Relaxed structures: R-3m LiRhO2(10-14) on Fd-3m Si(100)

4 cells of LiRhO2(10-14) on 5 of Si(100), with [4-40-1] along [01-3]; the film is strained by +4.2% and +0.1% in the plane and −1.8% along its normal. The learned potential PET-MAD placed the film on the substrate, for up to three pairs of terminations. DFT then relaxed up to 6 Å on each side of the interface, with the rest of the substrate held and the rest of the film rigid, and the same atoms of each slab alone.

The interface (10 H, 36 Li, 72 O, 36 Rh and 85 Si atoms), relaxed in r2SCAN+rVV10:
239
Lattice="3.8403 7.6806 0 -7.6806 3.8403 0 0 0 56" pbc="T T F"
H -1.918 1.659 7.192
H -5.758 5.5 7.192
H -1.918 5.5 7.192
H 1.923 5.5 7.192
H -1.918 9.34 7.192
H -5.766 3.691 8.342
H -1.926 3.691 8.342
H -5.766 7.531 8.342
H -1.926 7.531 8.342
H 1.915 7.531 8.342
Si -1.92 2.223 8.566
Si -5.761 6.063 8.566
Si -1.92 6.063 8.566
Si 1.92 6.063 8.566
Si -1.92 9.904 8.566
Si -0.001 1.895 9.857
Si -3.842 5.736 9.857
Si -0.001 5.736 9.857
Si -3.842 9.576 9.857
Si -0.001 9.576 9.857
Si -3.84 3.818 11.213
Si 0 3.818 11.213
Si -3.84 7.658 11.213
Si 0 7.658 11.213
Si -3.84 11.498 11.213
Si -5.761 3.842 12.569
Si -1.921 3.842 12.569
Si 1.92 3.842 12.569
Si -1.921 7.683 12.569
Si 1.92 7.683 12.569
Si -1.92 1.92 13.924
Si -5.76 5.76 13.924
Si -1.92 5.76 13.924
Si 1.92 5.76 13.924
Si -1.92 9.601 13.924
Si -3.84 1.92 15.282
Si 0 1.92 15.282
Si -3.84 5.76 15.282
Si 0 5.76 15.282
Si -3.84 9.601 15.282
Si 0 0 16.639
Si -3.84 3.84 16.639
Si 0 3.84 16.639
Si -3.84 7.681 16.639
Si 0 7.681 16.639
Si -5.76 3.84 17.997
Si -1.92 3.84 17.997
Si 1.92 3.84 17.997
Si -1.92 7.681 17.997
Si 1.92 7.681 17.997
Si -1.92 1.92 19.355
Si -5.76 5.76 19.355
Si -1.92 5.76 19.355
Si 1.92 5.76 19.355
Si -1.92 9.601 19.355
Si -3.84 1.92 20.713
Si 0 1.92 20.713
Si -3.84 5.76 20.713
Si 0 5.76 20.713
Si -3.84 9.601 20.713
Si 0 0 22.07
Si -3.84 3.84 22.07
Si 0 3.84 22.07
Si -3.84 7.681 22.07
Si 0 7.681 22.07
Si -5.76 3.84 23.428
Si -1.92 3.84 23.428
Si 1.92 3.84 23.428
Si -1.92 7.681 23.428
Si 1.92 7.681 23.428
Si -1.92 1.92 24.786
Si -5.76 5.76 24.786
Si -1.92 5.76 24.786
Si 1.92 5.76 24.786
Si -1.92 9.601 24.786
Si -3.841 5.703 26.112
Si 0 5.777 26.136
Si -3.852 9.733 26.111
Si -0.015 1.943 26.199
Si 0.022 9.561 26.173
Si -3.83 7.733 27.248
Si -3.861 3.794 27.54
Si -0.035 3.908 27.533
Si -0.043 0.058 27.647
Si 0.086 7.632 27.567
Si -1.97 7.74 28.645
Si -5.666 7.744 28.658
Si -1.946 3.946 28.936
Si -5.757 3.832 28.984
Si 1.882 7.558 29.165
Si -5.17 5.901 29.945
Si -2.762 5.969 29.907
Si -2.415 9.482 30.14
Si -4.88 9.328 30.195
Si -1.833 2.02 30.284
O -2.737 2.41 31.699
O -5.071 8.725 31.734
O -1.847 9.142 31.686
Rh -2.713 6.94 31.956
Rh 0.16 8.253 32.041
Rh -5.561 6.514 32.104
Rh -0.747 1.693 32.196
O 0.252 3.479 32.305
Li -4.687 3.568 32.408
Li -1.455 4.399 32.445
O -6.537 4.756 32.441
O -0.785 6.478 32.357
O 2.055 7.602 32.38
Li 0.921 5.284 32.494
O -3.849 5.441 32.459
Li -3.968 10.186 32.564
O 0.138 8.282 34.145
Li 0.272 3.347 34.441
O -4.684 3.629 34.428
Rh -6.561 4.536 34.431
O -1.791 4.621 34.423
Rh -3.701 5.453 34.438
O 1.066 5.607 34.425
Rh -0.822 6.443 34.37
Rh 2.05 7.424 34.39
O -3.763 10.394 34.444
O -0.761 1.532 34.518
O -2.715 7.29 34.458
Li -1.794 9.071 34.537
Li -2.594 2.419 34.57
O -5.557 6.309 34.566
Li -4.562 8.044 34.617
O -0.751 6.231 36.444
Li -0.728 1.48 36.507
O -2.736 2.587 36.506
Rh -4.617 3.434 36.48
O 0.148 3.563 36.506
O -6.502 4.272 36.487
Rh -1.729 4.399 36.474
O -3.607 5.244 36.492
Rh 1.136 5.366 36.465
Li -5.578 6.255 36.531
Li -2.667 7.201 36.499
O 2.123 7.18 36.465
O -4.671 8.367 36.518
O -1.775 9.312 36.502
Rh -3.668 10.162 36.48
Li 0.223 8.124 36.587
Rh -2.662 2.369 38.541
O -4.547 3.222 38.523
Rh 0.219 3.329 38.541
O -1.667 4.182 38.523
Li -6.502 4.29 38.54
O 1.213 5.142 38.523
Li -3.622 5.25 38.54
Li -0.742 6.21 38.54
Li 2.139 7.17 38.54
Rh -4.582 8.129 38.541
Rh -1.702 9.089 38.541
O -3.587 9.942 38.523
O -0.776 1.514 38.557
O -5.577 6.314 38.557
O -2.696 7.274 38.557
O 0.184 8.234 38.557
Rh -0.701 1.287 40.603
O -2.587 2.14 40.585
O 0.294 3.101 40.585
Li -4.542 3.209 40.602
Li -1.661 4.169 40.602
O -6.496 4.273 40.619
Li 1.219 5.129 40.602
O -3.616 5.233 40.619
Rh -5.501 6.088 40.603
O -0.736 6.193 40.619
Rh -2.621 7.048 40.603
O 2.144 7.153 40.619
O -4.507 7.901 40.585
Rh 0.259 8.008 40.603
O -1.627 8.861 40.585
Li -3.581 9.929 40.602
O -0.626 1.059 42.647
O -5.426 5.86 42.647
O -2.546 6.82 42.647
O 0.334 7.78 42.647
Li -2.581 2.127 42.664
Li 0.299 3.087 42.664
O -4.536 3.192 42.681
Rh -6.421 4.046 42.665
O -1.656 4.152 42.681
Rh -3.541 5.006 42.665
O 1.225 5.112 42.681
Rh -0.661 5.967 42.665
Rh 2.22 6.927 42.665
Li -4.501 7.888 42.664
Li -1.621 8.848 42.664
O -3.576 9.912 42.681
Li -0.635 1.085 44.664
O -2.575 2.119 44.694
Rh -4.461 2.971 44.715
O 0.305 3.079 44.694
O -6.346 3.829 44.715
Rh -1.58 3.931 44.715
O -3.466 4.789 44.715
Rh 1.3 4.891 44.715
O -0.586 5.749 44.715
Li -5.435 5.885 44.664
O 2.295 6.709 44.715
Li -2.555 6.845 44.664
Li 0.325 7.805 44.664
O -4.495 7.879 44.694
O -1.615 8.839 44.694
Rh -3.501 9.692 44.715
O -4.378 2.73 46.747
O -1.498 3.69 46.747
O 1.382 4.651 46.747
O -3.418 9.451 46.747
Rh -2.498 1.888 46.778
Rh 0.382 2.848 46.778
Li -6.338 3.789 46.786
Li -3.458 4.749 46.786
Li -0.578 5.709 46.786
Li 2.302 6.669 46.786
Rh -4.418 7.648 46.778
Rh -1.538 8.608 46.778
O -0.616 1.051 46.86
O -5.416 5.851 46.86
O -2.536 6.811 46.86
O 0.344 7.771 46.86
Rh -0.544 0.827 48.831
O -2.431 1.693 48.804
O 0.449 2.653 48.804
Li -4.466 2.979 48.771
O -6.35 3.847 48.763
Li -1.585 3.939 48.771
O -3.47 4.807 48.763
Li 1.295 4.899 48.771
Rh -5.345 5.627 48.831
O -0.59 5.767 48.763
Rh -2.464 6.587 48.831
O 2.29 6.727 48.763
O -4.351 7.454 48.804
Rh 0.416 7.547 48.831
O -1.471 8.414 48.804
Li -3.506 9.7 48.771

The strained slab of R-3m LiRhO2(10-14) alone (36 Li, 72 O and 36 Rh atoms), relaxed in r2SCAN+rVV10:
144
Lattice="3.8403 7.6806 0 -7.6806 3.8403 0 0 0 30.24" pbc="T T F"
Rh -0.879 1.852 6.875
O -2.746 2.653 6.927
O 0.134 3.613 6.927
O -6.666 4.812 6.91
O -3.786 5.772 6.91
Rh -5.679 6.652 6.875
O -0.906 6.732 6.91
Rh -2.799 7.612 6.875
O 1.974 7.692 6.91
O -4.666 8.414 6.927
Rh 0.081 8.572 6.875
O -1.786 9.374 6.927
Li -4.626 3.545 6.953
Li -1.745 4.505 6.953
Li 1.135 5.465 6.953
Li -3.666 10.266 6.953
O -0.793 1.603 8.839
O -5.594 6.404 8.839
O -2.713 7.364 8.839
O 0.167 8.324 8.839
Li -2.767 2.695 8.922
Li 0.113 3.655 8.922
Rh -6.596 4.611 8.921
Rh -3.716 5.571 8.921
Rh -0.836 6.531 8.921
Rh 2.044 7.491 8.921
Li -4.687 8.455 8.922
Li -1.807 9.415 8.922
O -4.717 3.775 8.969
O -1.837 4.735 8.969
O 1.043 5.695 8.969
O -3.757 10.495 8.969
Li -0.786 1.556 11.044
O -2.748 2.669 11.008
Rh -4.634 3.526 10.999
O 0.132 3.629 11.008
O -6.517 4.375 11.004
Rh -1.754 4.486 10.999
O -3.637 5.335 11.004
Rh 1.126 5.446 10.999
O -0.757 6.296 11.004
Li -5.587 6.356 11.044
Li -2.706 7.317 11.044
O 2.124 7.256 11.004
Li 0.174 8.277 11.044
O -4.668 8.429 11.008
O -1.788 9.389 11.008
Rh -3.674 10.246 10.999
O -4.56 3.301 13.038
O -1.68 4.261 13.038
O 1.2 5.221 13.038
O -3.6 10.022 13.038
O -0.789 1.593 13.072
Rh -2.675 2.448 13.056
Rh 0.206 3.408 13.056
Li -6.515 4.369 13.056
Li -3.635 5.329 13.056
Li -0.755 6.289 13.056
O -5.59 6.393 13.072
Li 2.125 7.249 13.056
O -2.71 7.354 13.072
Rh -4.595 8.208 13.056
O 0.171 8.314 13.072
Rh -1.715 9.168 13.056
Rh -0.714 1.367 15.118
O -2.6 2.22 15.1
O 0.281 3.18 15.1
Li -4.555 3.288 15.118
Li -1.674 4.248 15.118
O -6.509 4.352 15.134
Li 1.206 5.208 15.118
O -3.629 5.312 15.134
Rh -5.514 6.167 15.118
O -0.749 6.272 15.134
Rh -2.634 7.127 15.118
O 2.131 7.232 15.134
O -4.52 7.98 15.1
Rh 0.246 8.087 15.118
O -1.64 8.94 15.1
Li -3.595 10.008 15.118
O -0.639 1.138 17.163
Li -2.594 2.207 17.18
Li 0.286 3.167 17.18
O -4.549 3.271 17.196
Rh -6.434 4.126 17.18
O -1.669 4.231 17.196
Rh -3.554 5.086 17.18
O 1.212 5.191 17.196
O -5.439 5.939 17.163
Rh -0.674 6.046 17.18
O -2.559 6.899 17.163
Rh 2.207 7.006 17.18
O 0.321 7.859 17.163
Li -4.514 7.967 17.18
Li -1.634 8.927 17.18
O -3.589 9.991 17.196
Li -0.648 1.164 19.18
O -2.588 2.198 19.21
Rh -4.474 3.05 19.231
O 0.292 3.158 19.21
O -6.359 3.908 19.23
Rh -1.593 4.01 19.231
O -3.479 4.868 19.23
Rh 1.287 4.97 19.231
O -0.599 5.828 19.23
Li -5.448 5.964 19.18
O 2.282 6.789 19.23
Li -2.568 6.924 19.18
Li 0.312 7.884 19.18
O -4.508 7.958 19.21
O -1.628 8.918 19.21
Rh -3.514 9.771 19.231
Rh -2.511 1.967 21.294
O -4.391 2.809 21.263
Rh 0.369 2.927 21.294
O -1.511 3.77 21.263
Li -6.351 3.868 21.302
O 1.369 4.73 21.263
Li -3.471 4.828 21.302
Li -0.591 5.788 21.302
Li 2.289 6.748 21.302
Rh -4.431 7.727 21.294
Rh -1.551 8.687 21.294
O -3.431 9.53 21.263
O -0.629 1.13 21.376
O -5.429 5.931 21.376
O -2.549 6.891 21.376
O 0.331 7.851 21.376
Rh -0.557 0.906 23.346
O -2.444 1.772 23.319
O 0.436 2.732 23.319
Li -4.479 3.058 23.287
O -6.364 3.926 23.279
Li -1.599 4.018 23.287
O -3.483 4.886 23.279
Li 1.282 4.978 23.287
Rh -5.358 5.706 23.346
O -0.603 5.846 23.279
Rh -2.477 6.666 23.346
O 2.277 6.806 23.279
O -4.364 7.533 23.319
Rh 0.403 7.626 23.346
O -1.484 8.493 23.319
Li -3.519 9.779 23.287
